Relaxed structures from a DFT study of interstitial O at the Σ11 (113)[1-10] symmetric tilt grain boundary in fluorite CoSi2

They can include metastable forms and reference structures, such as a clean host or a free molecule. Learned potentials proposed many of the starting structures, and made any amorphous part.

A bicrystal and its third vector (Co60OSi120), relaxed in r2SCAN:
181
Lattice="9.3966 6.233 -0.0135 -5.638 6.233 0.0089 -0.0359 0.0019 24.2527" pbc="T T T"
Si 1.755 2.999 0.039
Si 3.642 9.229 0.034
Si 0.129 9.262 0.042
Si -1.749 3.029 0.053
Si -3.769 4.722 1.117
Si 3.744 4.719 1.101
Si 0.012 4.785 1.148
Si 1.894 11.017 1.141
Si -1.889 6.445 1.396
Si 5.631 6.443 1.386
Si 0.012 0.154 1.508
Si 1.891 6.387 1.496
Co -1.87 4.111 2.049
Co 5.645 4.108 2.027
Co 3.754 10.277 2.049
Co 1.87 4.049 2.054
Si 1.881 1.771 2.299
Si -0.003 8.031 2.293
Si 3.759 8 2.293
Si 7.513 8.033 2.292
Si -0.01 3.496 3.311
Si 3.768 3.486 3.269
Si 1.872 9.714 3.283
Si 5.65 9.726 3.278
Co -0.004 1.217 3.503
Co -1.874 7.444 3.468
Co 1.872 7.442 3.493
Co 5.638 7.446 3.458
Si 1.866 5.194 4.05
Si 5.636 5.202 4.044
Si 3.766 11.431 4.037
Si -1.877 5.202 4.074
Si -3.752 6.887 4.746
Si 3.763 6.881 4.733
Si -0.009 6.886 4.756
Si 7.513 6.896 4.752
Co 3.745 4.624 5.239
Co 1.894 10.858 5.238
Co -3.756 4.635 5.266
Co -0.004 4.635 5.29
Si -0.007 2.334 5.574
Si -1.89 8.553 5.566
Si 1.866 8.553 5.564
Si 5.635 8.561 5.551
Si 5.64 4.007 6.358
Si 3.768 10.288 6.432
Si -1.888 4.073 6.473
Si 1.879 4.062 6.452
Co 1.867 1.754 6.749
Co 3.745 7.987 6.746
Co -0.017 7.971 6.785
Co 7.513 8.016 6.778
Si 3.75 5.744 7.228
Si 7.59 5.76 7.185
Si -3.766 5.744 7.265
Si 0 5.729 7.29
Si 5.622 7.425 7.945
Si -0.006 1.205 7.993
Si -1.902 7.423 7.995
Si 1.874 7.427 7.984
Co 5.71 5.169 8.312
Co -1.895 5.186 8.548
Co 1.892 5.186 8.547
Co 3.772 11.416 8.517
Si 1.842 2.857 8.708
Si -0.021 9.125 8.74
Si 3.744 9.092 8.696
Si -1.912 2.901 8.774
Si 3.843 4.491 9.509
Si 1.826 10.825 9.592
Si -3.7 4.604 9.739
Si -0.086 4.635 9.718
Co -0.005 2.349 10.048
Co 1.855 8.593 10.035
Co -1.958 8.52 10.054
Co 5.57 8.49 10.051
Si 5.884 6.245 10.373
Si -0.072 0.071 10.525
Si 1.789 6.312 10.555
Si -1.9 6.158 10.656
Co 1.821 4.039 10.824
Co 3.735 10.261 10.791
O 4.608 5.242 10.852
Si 1.833 1.542 10.993
Si 3.691 7.883 11.039
Si -0.045 7.987 11.016
Si 7.512 8.034 11.039
Co -3.867 5.594 12.114
Co 0.003 5.671 12.086
Co 7.56 5.701 12.051
Si 3.417 3.155 12.233
Si 0.096 3.281 12.193
Si 1.932 9.537 12.173
Si 5.474 9.462 12.179
Co 3.509 5.583 12.399
Si 1.802 1.443 13.281
Si 3.679 7.713 13.306
Si -0.06 7.79 13.252
Si 7.46 7.769 13.262
Si -1.925 6.031 13.539
Si 5.574 6.066 13.609
Si 3.682 12.334 13.634
Si 1.76 6.136 13.735
Co -0.048 2.211 14.209
Co -1.959 8.345 14.217
Co 5.568 8.404 14.196
Co 1.813 8.478 14.214
Si 3.674 4.442 14.497
Si -3.822 4.468 14.451
Si -0.07 4.484 14.475
Si 1.808 10.738 14.472
Si -1.946 2.77 15.447
Si -0.089 9.003 15.448
Si 3.7 9.007 15.45
Si 1.819 2.764 15.457
Co -1.952 5.048 15.628
Co 3.699 11.288 15.64
Co 1.791 5.036 15.7
Co 5.573 5.043 15.656
Si -0.064 1.071 16.217
Si -1.95 7.284 16.242
Si 1.812 7.302 16.212
Si 5.569 7.289 16.208
Si -3.821 5.595 16.926
Si -0.091 5.612 16.923
Si 3.689 5.598 16.924
Si 7.451 5.613 16.901
Co 1.811 1.615 17.431
Co -0.069 7.863 17.426
Co 3.691 7.858 17.417
Co 7.449 7.863 17.408
Si -1.955 3.933 17.726
Si 1.812 3.915 17.742
Si 5.567 3.93 17.726
Si 3.699 10.164 17.716
Si -0.072 2.201 18.613
Si -1.948 8.428 18.621
Si 1.81 8.435 18.606
Si 5.571 8.427 18.605
Co -3.825 4.492 18.949
Co -0.078 4.507 18.92
Co 3.691 4.491 18.944
Co 1.818 10.741 18.909
Si -3.835 6.747 19.431
Si 3.685 6.75 19.412
Si -0.06 6.751 19.421
Si 7.458 6.753 19.407
Si -1.946 5.062 20.144
Si 1.803 5.063 20.122
Si 5.578 5.063 20.122
Si 3.688 11.296 20.122
Co -0.071 1.077 20.689
Co -1.946 7.298 20.683
Co 1.812 7.311 20.682
Co 5.574 7.298 20.671
Si -0.079 3.391 20.861
Si 3.696 3.355 20.914
Si 1.806 9.626 20.853
Si 5.577 9.588 20.908
Si 1.881 1.632 21.848
Si 3.762 7.864 21.844
Si -0.147 7.886 21.874
Si 7.369 7.885 21.867
Co 1.778 3.915 22.167
Co -1.922 3.963 22.198
Co 5.597 3.967 22.18
Co 3.662 10.146 22.165
Si 1.834 6.194 22.655
Si 3.713 12.425 22.655
Si -1.96 6.333 22.785
Si 5.558 6.334 22.775
Co 1.808 8.469 22.948
Co -0.072 2.232 22.957
Si -3.834 4.532 23.138
Si 3.684 4.536 23.122
Si -0.07 4.702 23.136
Si 1.812 10.933 23.13
Co -3.901 6.833 24.19
Co 3.617 6.833 24.177
Co -0.012 6.894 24.237
Co 7.508 6.891 24.232
